Relaxed structures: Pb3Bi2Se6

In Pb3Bi2Se6, every Se atom was replaced by S or Te. Each began in the structure of Pb3Bi2Se6, and the atoms and the lattice relaxed within its symmetry.

Pb3Bi2Se6 (R-3m), relaxed in LDA (VASP):
{"group": "R-3m", "cell": {"a": 4.198, "c": 59.438}, "sites": [["Bi", "6c", 0, 0, 0.4549], ["Pb", "3a", 0, 0, 0], ["Pb", "6c", 0, 0, 0.273], ["Se", "6c", 0, 0, 0.0902], ["Se", "6c", 0, 0, 0.1863], ["Se", "6c", 0, 0, 0.3634]]}

Pb3Bi2Se6 (R-3m), relaxed in SCAN+rVV10 (VASP):
{"group": "R-3m", "cell": {"a": 4.243, "c": 61.113}, "sites": [["Bi", "6c", 0, 0, 0.4535], ["Pb", "3a", 0, 0, 0], ["Pb", "6c", 0, 0, 0.2738], ["Se", "6c", 0, 0, 0.089], ["Se", "6c", 0, 0, 0.1887], ["Se", "6c", 0, 0, 0.3629]]}

Pb3Bi2Se6 (R-3m), relaxed in r2SCAN+rVV10+SOC (our DFT code):
{"group": "R-3m", "cell": {"a": 4.243, "c": 60.986}, "sites": [["Bi", "6c", 0, 0, 0.4537], ["Pb", "3a", 0, 0, 0], ["Pb", "6c", 0, 0, 0.2736], ["Se", "6c", 0, 0, 0.089], ["Se", "6c", 0, 0, 0.1884], ["Se", "6c", 0, 0, 0.363]]}

Pb3Bi2S6 (R-3m), relaxed in rVV10 (our DFT code):
{"group": "R-3m", "cell": {"a": 4.176, "c": 59.193}, "sites": [["Bi", "6c", 0, 0, 0.455], ["Pb", "3a", 0, 0, 0], ["Pb", "6c", 0, 0, 0.273], ["S", "6c", 0, 0, 0.0901], ["S", "6c", 0, 0, 0.1883], ["S", "6c", 0, 0, 0.3633]]}

Pb3Bi2S6 (R-3m), relaxed in LDA (VASP):
{"group": "R-3m", "cell": {"a": 4.061, "c": 57.488}, "sites": [["Bi", "6c", 0, 0, 0.4549], ["Pb", "3a", 0, 0, 0], ["Pb", "6c", 0, 0, 0.273], ["S", "6c", 0, 0, 0.0902], ["S", "6c", 0, 0, 0.1876], ["S", "6c", 0, 0, 0.3634]]}

Pb3Bi2S6 (R-3m), relaxed in SCAN+rVV10 (VASP):
{"group": "R-3m", "cell": {"a": 4.104, "c": 58.892}, "sites": [["Bi", "6c", 0, 0, 0.4539], ["Pb", "3a", 0, 0, 0], ["Pb", "6c", 0, 0, 0.2734], ["S", "6c", 0, 0, 0.0894], ["S", "6c", 0, 0, 0.1894], ["S", "6c", 0, 0, 0.3631]]}

Pb3Bi2S6 (R-3m), relaxed in r2SCAN+rVV10+SOC (our DFT code):
{"group": "R-3m", "cell": {"a": 4.106, "c": 58.829}, "sites": [["Bi", "6c", 0, 0, 0.4539], ["Pb", "3a", 0, 0, 0], ["Pb", "6c", 0, 0, 0.2735], ["S", "6c", 0, 0, 0.0892], ["S", "6c", 0, 0, 0.1893], ["S", "6c", 0, 0, 0.3631]]}

Pb3Bi2Te6 (R-3m), relaxed in rVV10 (our DFT code):
{"group": "R-3m", "cell": {"a": 4.581, "c": 65.358}, "sites": [["Bi", "6c", 0, 0, 0.4538], ["Pb", "3a", 0, 0, 0], ["Pb", "6c", 0, 0, 0.2736], ["Te", "6c", 0, 0, 0.0893], ["Te", "6c", 0, 0, 0.1872], ["Te", "6c", 0, 0, 0.363]]}

Pb3Bi2Te6 (R-3m), relaxed in LDA (VASP):
{"group": "R-3m", "cell": {"a": 4.447, "c": 63.218}, "sites": [["Bi", "6c", 0, 0, 0.454], ["Pb", "3a", 0, 0, 0], ["Pb", "6c", 0, 0, 0.2735], ["Te", "6c", 0, 0, 0.0895], ["Te", "6c", 0, 0, 0.1864], ["Te", "6c", 0, 0, 0.3631]]}

Pb3Bi2Te6 (R-3m), relaxed in SCAN+rVV10 (VASP):
{"group": "R-3m", "cell": {"a": 4.486, "c": 64.552}, "sites": [["Bi", "6c", 0, 0, 0.453], ["Pb", "3a", 0, 0, 0], ["Pb", "6c", 0, 0, 0.2739], ["Te", "6c", 0, 0, 0.0887], ["Te", "6c", 0, 0, 0.188], ["Te", "6c", 0, 0, 0.3628]]}

Pb3Bi2Te6 (R-3m), relaxed in r2SCAN+rVV10+SOC (our DFT code):
{"group": "R-3m", "cell": {"a": 4.498, "c": 64.724}, "sites": [["Bi", "6c", 0, 0, 0.453], ["Pb", "3a", 0, 0, 0], ["Pb", "6c", 0, 0, 0.274], ["Te", "6c", 0, 0, 0.0885], ["Te", "6c", 0, 0, 0.1879], ["Te", "6c", 0, 0, 0.3628]]}

Pb3Bi2S6 (R-3m), held on the lattice of Pb3Bi2Se6, relaxed in r2SCAN+rVV10 (our DFT code):
{"group": "R-3m", "cell": {"a": 4.243, "c": 61.275}, "sites": [["Bi", "6c", 0, 0, 0.447], ["Pb", "3a", 0, 0, 0], ["Pb", "6c", 0, 0, 0.2769], ["S", "6c", 0, 0, 0.0841], ["S", "6c", 0, 0, 0.1985], ["S", "6c", 0, 0, 0.3614]]}

Pb3Bi2S6 (R-3m), held on the lattice of Pb3Bi2Se6, relaxed in rVV10 (our DFT code):
{"group": "R-3m", "cell": {"a": 4.325, "c": 61.447}, "sites": [["Bi", "6c", 0, 0, 0.4488], ["Pb", "3a", 0, 0, 0], ["Pb", "6c", 0, 0, 0.2761], ["S", "6c", 0, 0, 0.0853], ["S", "6c", 0, 0, 0.1965], ["S", "6c", 0, 0, 0.3617]]}

Pb3Bi2S6 (R-3m), held on the lattice of Pb3Bi2Se6, relaxed in LDA (VASP):
{"group": "R-3m", "cell": {"a": 4.198, "c": 59.436}, "sites": [["Bi", "6c", 0, 0, 0.4482], ["Pb", "3a", 0, 0, 0], ["Pb", "6c", 0, 0, 0.2763], ["S", "6c", 0, 0, 0.0849], ["S", "6c", 0, 0, 0.1966], ["S", "6c", 0, 0, 0.3616]]}

Pb3Bi2S6 (R-3m), held on the lattice of Pb3Bi2Se6, relaxed in SCAN+rVV10 (VASP):
{"group": "R-3m", "cell": {"a": 4.243, "c": 61.112}, "sites": [["Bi", "6c", 0, 0, 0.4474], ["Pb", "3a", 0, 0, 0], ["Pb", "6c", 0, 0, 0.2768], ["S", "6c", 0, 0, 0.0843], ["S", "6c", 0, 0, 0.1981], ["S", "6c", 0, 0, 0.3614]]}

Pb3Bi2S6 (R-3m), held on the lattice of Pb3Bi2Se6, relaxed in r2SCAN+rVV10+SOC (our DFT code):
{"group": "R-3m", "cell": {"a": 4.243, "c": 60.986}, "sites": [["Bi", "6c", 0, 0, 0.4474], ["Pb", "3a", 0, 0, 0], ["Pb", "6c", 0, 0, 0.2768], ["S", "6c", 0, 0, 0.0842], ["S", "6c", 0, 0, 0.1978], ["S", "6c", 0, 0, 0.3614]]}
